Relaxed surfaces of Zr3N6Nb6S6Na (P-31m)

Miller indices refer to the conventional cell with roughly a = 5.5 Å, c = 12.7 Å. A slab's termination, or an adsorbate's site, needn't be the most stable one. Unless it was free, the lattice is the bulk crystal's, which may come from another functional.

A (0001) slab (12 N, 2 Na, 12 Nb, 12 S and 6 Zr atoms), relaxed in r2SCAN:
44
Lattice="5.5481 0 0 0 9.6096 0 0 0 27.8808" pbc="T T F"
Na 5.547 0 7.809
S 3.671 0 9.706
S 0.93 1.625 9.709
S 3.704 3.209 9.701
S 0.931 4.805 9.704
S 3.704 6.401 9.701
S 0.93 7.984 9.709
Nb 1.838 0 11.335
Nb 4.617 1.609 11.332
Nb 1.859 3.214 11.329
Nb 4.63 4.805 11.326
Nb 1.859 6.395 11.329
Nb 4.617 8 11.332
N 3.687 0 12.644
N 0.922 1.601 12.647
N 0.922 8.009 12.647
N 3.702 3.202 12.651
N 0.936 4.805 12.655
N 3.702 6.408 12.651
Zr 5.533 0 13.934
Zr 2.767 1.602 13.942
Zr 0.007 3.203 13.939
Zr 2.789 4.805 13.947
Zr 0.007 6.407 13.939
Zr 2.767 8.008 13.942
N 1.838 0 15.226
N 4.62 1.603 15.23
N 1.852 3.204 15.234
N 4.636 4.805 15.237
N 1.852 6.406 15.234
N 4.62 8.007 15.23
Nb 3.706 3.196 16.549
Nb 0.936 4.805 16.546
Nb 3.706 6.414 16.549
Nb 3.692 0 16.555
Nb 0.915 1.59 16.552
Nb 0.915 8.019 16.552
S 1.843 0 18.177
S 4.618 1.596 18.18
S 1.844 3.179 18.172
S 4.651 4.805 18.175
S 1.844 6.43 18.172
S 4.618 8.014 18.18
Na 2.775 4.805 20.072

A (11-20) slab (24 N, 4 Na, 24 Nb, 24 S and 12 Zr atoms), relaxed in r2SCAN:
88
Lattice="9.6096 0 0 0 12.8808 0 0 0 27.0292" pbc="T T F"
S 3.084 11.234 7.215
S 6.525 11.234 7.215
S 0 8.89 7.338
N 1.58 1.247 8.745
N 8.03 1.247 8.745
N 4.805 1.255 8.742
Nb 1.521 10.133 8.718
Nb 8.088 10.133 8.718
Nb 4.805 10.265 8.711
Zr 3.21 0.026 9.21
Zr 6.4 0.026 9.21
Zr 0 0.025 9.267
Na 0 6.578 9.279
S 4.805 8.517 10.318
N 1.584 11.474 10.33
N 4.805 11.5 10.323
N 8.026 11.474 10.33
Nb 1.624 2.37 10.353
Nb 4.805 2.388 10.366
Nb 7.985 2.37 10.353
S 1.642 8.477 10.443
S 7.968 8.477 10.443
S 0 4.16 10.781
S 3.204 4.185 10.825
S 6.405 4.185 10.825
N 0 1.184 11.203
N 3.215 1.193 11.235
N 6.395 1.193 11.235
Nb 0 10.122 11.338
Nb 3.215 10.144 11.347
Nb 6.395 10.144 11.347
Na 4.805 6.389 12.049
Zr 1.604 12.788 12.1
Zr 4.805 12.785 12.091
Zr 8.005 12.788 12.1
Nb 0 2.652 12.945
Nb 3.201 2.662 12.959
Nb 6.409 2.662 12.959
N 0 11.549 13.108
N 3.204 11.54 13.116
N 6.405 11.54 13.116
S 0 8.566 13.234
S 3.215 8.56 13.252
S 6.395 8.56 13.252
S 1.59 4.321 13.777
S 4.805 4.315 13.795
S 8.019 4.321 13.777
N 1.601 1.341 13.913
N 4.805 1.331 13.921
N 8.009 1.341 13.913
Nb 1.604 10.219 14.07
Nb 4.805 10.229 14.084
Nb 8.006 10.219 14.07
Zr 0 0.096 14.938
Zr 3.201 0.093 14.929
Zr 6.409 0.093 14.929
Na 0 6.492 14.98
Nb 1.59 2.737 15.682
Nb 8.019 2.737 15.682
Nb 4.805 2.758 15.692
N 1.59 11.688 15.794
N 4.805 11.697 15.826
N 8.019 11.688 15.794
S 1.601 8.696 16.205
S 4.805 8.72 16.248
S 8.009 8.696 16.205
S 3.163 4.404 16.586
S 6.446 4.404 16.586
N 0 1.381 16.706
N 3.221 1.407 16.699
N 6.389 1.407 16.699
S 0 4.364 16.711
Nb 0 10.493 16.663
Nb 3.181 10.511 16.676
Nb 6.429 10.511 16.676
Na 4.805 6.303 17.75
Zr 1.595 12.855 17.819
Zr 4.805 12.856 17.762
Zr 8.014 12.855 17.819
Nb 0 2.616 18.318
Nb 3.284 2.748 18.311
Nb 6.326 2.748 18.311
N 0 11.625 18.287
N 3.225 11.634 18.284
N 6.384 11.634 18.284
S 4.805 3.99 19.691
S 1.721 1.647 19.814
S 7.889 1.647 19.814

A (11-23) slab (30 N, 5 Na, 30 Nb, 30 S and 15 Zr atoms), relaxed in r2SCAN with the first 41 atoms held:
110
Lattice="9.6096 0 0 -4.8048 15.3354 0 0 0 27.2769" pbc="T T F"
Nb -1.601 14.148 11.948
Nb 1.601 14.148 11.948
Nb 4.805 14.147 11.947
S -3.2 12.28 12.056
S 0 12.277 12.05
S 3.2 12.28 12.056
N 1.601 3.595 12.16
N 4.805 3.595 12.16
N 8.008 3.595 12.16
Na 4.805 9.926 12.473
N 0 0.921 12.787
N 3.203 0.921 12.787
N 6.406 0.921 12.787
S 0 7.575 12.896
S 3.2 7.571 12.891
S 6.41 7.571 12.891
Nb -1.601 5.704 12.999
Nb 1.601 5.704 12.999
Nb 4.805 5.704 13
Zr 0 3.011 13.638
Zr 3.203 3.011 13.638
Zr 6.406 3.011 13.638
Nb 1.601 0.318 14.278
Nb 4.805 0.317 14.277
Nb 8.009 0.318 14.278
S -1.605 13.786 14.386
S 1.605 13.786 14.386
S 4.805 13.782 14.38
N 0 5.1 14.49
N 3.203 5.1 14.49
N 6.406 5.1 14.49
Na 0 11.431 14.803
N 1.601 2.427 15.117
N 4.805 2.427 15.117
N 8.008 2.427 15.117
S -1.605 9.077 15.221
S 1.605 9.077 15.221
S 4.805 9.08 15.227
Nb 0 7.21 15.33
Nb 3.204 7.209 15.329
Nb 6.405 7.209 15.329
N 1.616 0.886 7.718
N 4.805 0.867 7.731
N 7.994 0.886 7.718
S 4.805 12.94 7.942
S 0 4.495 8.098
S 3.206 4.475 8.091
S 6.403 4.475 8.091
Nb 1.593 2.692 8.542
Nb 4.805 2.674 8.542
Nb 8.016 2.692 8.542
Zr 0 0.071 8.694
Zr 3.204 0.084 8.791
Zr 6.405 0.084 8.791
S -1.651 11.038 9.07
S 1.651 11.038 9.07
Nb 0 12.735 9.732
Nb -3.094 12.768 9.703
Nb 3.094 12.768 9.703
N 0 2.093 9.88
N 3.192 2.089 9.869
N 6.417 2.089 9.869
Na 0 8.734 10.099
N -3.196 14.772 10.421
N 0 14.772 10.44
N 3.196 14.772 10.421
S -1.6 6.092 10.551
S 1.6 6.092 10.551
S 4.805 6.087 10.551
Nb 0 4.238 10.669
Nb 3.208 4.241 10.669
Nb 6.401 4.241 10.669
Zr 1.596 1.463 11.271
Zr 4.805 1.473 11.267
Zr 8.014 1.463 11.271
Zr 1.598 4.566 15.998
Zr 4.805 4.551 16.005
Zr 8.012 4.566 15.998
Nb 0 1.783 16.611
Nb 3.199 1.786 16.608
Nb 6.411 1.786 16.608
S -3.208 15.264 16.73
S 0 15.266 16.716
S 3.208 15.264 16.73
N 4.805 6.587 16.83
N -1.607 6.588 16.853
N 1.607 6.588 16.853
Na 4.805 12.422 16.934
N 0 3.933 17.391
N 3.189 3.933 17.407
N 6.421 3.933 17.407
Nb -1.708 8.594 17.578
Nb 1.708 8.594 17.578
Nb 4.805 8.628 17.554
S -3.146 10.338 18.21
S 3.146 10.338 18.21
Zr 3.205 5.956 18.47
Zr 6.404 5.956 18.47
Zr 0 5.971 18.565
Nb 1.58 3.351 18.74
Nb 4.805 3.37 18.735
Nb 8.03 3.351 18.74
S 0 1.539 19.188
S 3.192 1.568 19.218
S 6.417 1.568 19.218
S 0 8.439 19.339
Na 0 14.698 19.357
N 4.805 5.161 19.544
N -1.614 5.151 19.554
N 1.614 5.151 19.554

A (2-1-11) slab (24 N, 4 Na, 24 Nb, 24 S and 12 Zr atoms), relaxed in r2SCAN with the first 37 atoms held:
88
Lattice="9.6096 0 0 4.8048 13.1761 0 0 0 28.5433" pbc="T T F"
N 6.406 12.298 12.284
N 9.61 12.298 12.284
N 12.813 12.298 12.284
S 1.605 2 12.902
S 4.805 1.999 12.908
S 8.004 2 12.902
S 3.2 6.504 12.93
S 6.41 6.504 12.93
S 9.61 6.505 12.924
Zr 4.805 10.84 12.916
Zr 8.008 10.84 12.916
Zr 11.211 10.84 12.916
N 6.406 9.382 13.547
N 9.61 9.382 13.548
N 12.813 9.382 13.547
Nb 4.805 7.901 14.173
Nb 8.009 7.9 14.175
Nb 11.21 7.9 14.175
Na 9.61 3.96 14.272
Nb 1.601 0.02 14.368
Nb 4.805 0.019 14.37
Nb 8.009 0.02 14.368
N 4.805 11.714 14.996
N 8.008 11.714 14.996
N 11.211 11.714 14.996
S 3.2 1.416 15.613
S 6.41 1.416 15.613
S 9.61 1.415 15.62
S 4.805 5.921 15.636
S 8.004 5.92 15.642
S 11.215 5.92 15.642
Zr 6.406 10.256 15.628
Zr 9.61 10.256 15.628
Zr 12.813 10.256 15.628
N 4.805 8.797 16.26
N 8.008 8.798 16.259
N 11.211 8.798 16.259
S 6.403 10.529 7.756
S 9.61 10.509 7.759
S 12.817 10.529 7.756
Nb 4.805 9.16 9.011
Nb 7.993 9.159 9.013
Nb 11.226 9.159 9.013
N 4.805 13.011 9.944
N 8.012 13.013 9.948
N 11.208 13.013 9.948
Zr 6.404 11.721 10.084
Zr 9.61 11.713 10.084
Zr 12.816 11.721 10.084
S 4.805 7.068 10.152
S 8.005 7.079 10.151
S 11.214 7.079 10.151
N 4.805 10.039 10.813
N 8.005 10.038 10.812
N 11.214 10.038 10.812
Nb 3.204 8.471 11.489
Nb 6.406 8.471 11.489
Nb 9.61 8.468 11.48
Nb 3.201 0.477 11.818
Nb 6.409 0.477 11.818
Nb 9.61 0.483 11.82
Na 4.805 4.584 11.764
Na 4.805 3.359 16.627
Nb 3.195 7.45 16.734
Nb 6.415 7.45 16.734
Nb 9.61 7.441 16.725
Nb 4.805 12.632 17.082
Nb 8.019 12.616 17.071
Nb 11.2 12.616 17.071
N 6.399 11.082 17.709
N 9.61 11.065 17.713
N 12.821 11.082 17.709
S 1.633 0.834 18.366
S 4.805 0.817 18.421
S 7.976 0.834 18.366
Zr 4.805 9.446 18.383
Zr 8.008 9.405 18.447
Zr 11.211 9.405 18.447
N 3.227 8.114 18.591
N 6.382 8.114 18.591
N 9.61 8.1 18.6
Nb 9.61 11.895 19.565
Nb 6.347 11.955 19.614
Nb 12.872 11.955 19.614
Na 9.61 1.993 20.223
S 7.923 10.549 20.798
S 11.296 10.549 20.798
S 4.805 12.688 21.322

A (11-21) slab (24 N, 4 Na, 24 Nb, 24 S and 12 Zr atoms), relaxed in r2SCAN with the first 31 atoms held:
88
Lattice="9.6096 0 0 -4.8048 13.1761 0 0 0 25.6678" pbc="T T F"
Nb -1.601 11.015 11.214
Nb 1.601 11.015 11.214
Nb 4.805 11.015 11.212
Zr 1.602 0.584 11.568
Zr 4.805 0.584 11.568
Zr 8.008 0.584 11.568
Nb 0 3.329 11.924
Nb 3.204 3.329 11.922
Nb 6.405 3.329 11.922
S -1.605 5.114 12.482
S 1.605 5.114 12.482
S 4.805 5.115 12.488
N -1.601 12.691 12.744
N 1.601 12.691 12.744
N 4.805 12.691 12.744
Na 0 7.464 12.924
N 1.601 2.237 13.104
N 4.805 2.237 13.103
N 8.008 2.237 13.104
S -1.605 9.814 13.366
S 1.605 9.814 13.366
S 4.805 9.813 13.36
Nb -3.204 11.599 13.925
Nb 0 11.599 13.924
Nb 3.204 11.599 13.925
Zr 0 1.168 14.28
Zr 3.203 1.168 14.28
Zr 6.406 1.168 14.28
Nb 1.601 3.913 14.634
Nb 4.805 3.913 14.635
Nb 8.009 3.913 14.634
S -1.6 9.262 7.307
S 1.6 9.262 7.307
S 4.805 9.159 7.405
N 1.599 1.235 8.016
N 4.805 1.235 8.014
N 8.01 1.235 8.016
Na 0 7.147 8.311
Nb -3.207 10.49 8.602
Nb 0 10.518 8.585
Nb 3.207 10.49 8.602
Zr 0 0.079 8.745
Zr 3.204 0.091 8.744
Zr 6.406 0.091 8.744
Nb 1.602 2.632 9.372
Nb 4.805 2.633 9.376
Nb 8.007 2.632 9.372
S 0 4.491 9.543
Na 4.805 7.024 9.48
S 3.205 4.491 9.562
S 6.404 4.491 9.562
N -3.203 12.141 10.056
N 0 12.146 10.056
N 3.203 12.141 10.056
N 0 1.624 10.431
N 3.203 1.622 10.434
N 6.406 1.622 10.434
S -3.199 9.212 10.603
S 0 9.209 10.576
S 3.199 9.212 10.603
S 3.186 5.711 15.231
S 6.423 5.711 15.231
S 0 5.723 15.292
N 1.604 0.103 15.407
N 4.805 0.112 15.412
N 8.006 0.103 15.407
Na 4.805 8.058 15.649
N 3.215 2.771 15.844
N 6.394 2.771 15.844
N 0 2.772 15.857
S 0 10.398 16.241
S -3.2 10.39 16.261
S 3.2 10.39 16.261
Nb -1.599 12.227 16.441
Nb 1.599 12.227 16.441
Nb 4.805 12.229 16.436
Zr 4.805 1.56 17.122
Zr 1.61 1.553 17.192
Zr 8 1.553 17.192
Nb 0 4.299 17.186
Nb 3.296 4.38 17.204
Nb 6.313 4.38 17.204
N 0 0.427 17.847
N 3.224 0.441 17.844
N 6.386 0.441 17.844
S 4.805 5.75 18.431
S 1.687 3.567 18.84
S 7.922 3.567 18.84
